Relaxed structures from a DFT study of the gas-phase oxidative addition IrCl3 + NH3 → IrH(NH2)Cl3

They can include metastable forms and fragments. Learned potentials proposed many of the starting structures.

A free molecule (3 Cl, 3 H, 1 Ir and 1 N atoms, singlet), relaxed in ωB97X-D3(BJ):
8
pbc="F F F"
Ir 0.221 -0.196 -0.489
Cl 1.266 -1.882 0.703
Cl 2.094 0.316 -1.515
Cl -0.921 1.471 -1.619
H -0.769 -1.25 -1.081
N -0.563 0.349 1.034
H -0.25 -0.037 1.923
H -1.078 1.228 1.044

A free molecule (3 Cl, 3 H, 1 Ir and 1 N atoms, triplet), relaxed in ωB97X-D3(BJ):
8
pbc="F F F"
Ir -0.392 0.354 -0.384
Cl 0.214 2.12 0.915
Cl -2.018 1.445 -1.443
Cl -0.557 -1.524 -1.656
H -1.317 -0.208 0.691
N 1.089 -0.554 0.458
H 1.637 -0.126 1.197
H 1.344 -1.507 0.222

The reactants' complex (3 Cl, 3 H, 1 Ir and 1 N atoms, triplet), relaxed in ωB97X-D3(BJ):
8
pbc="F F F"
Ir 0.91 0.074 -0.205
Cl 1.299 0.194 2.013
Cl 3.065 0.083 -0.686
Cl 0.308 0.069 -2.379
N -1.137 -0.101 0.258
H -1.548 0.832 0.268
H -1.627 -0.643 -0.45
H -1.27 -0.508 1.181
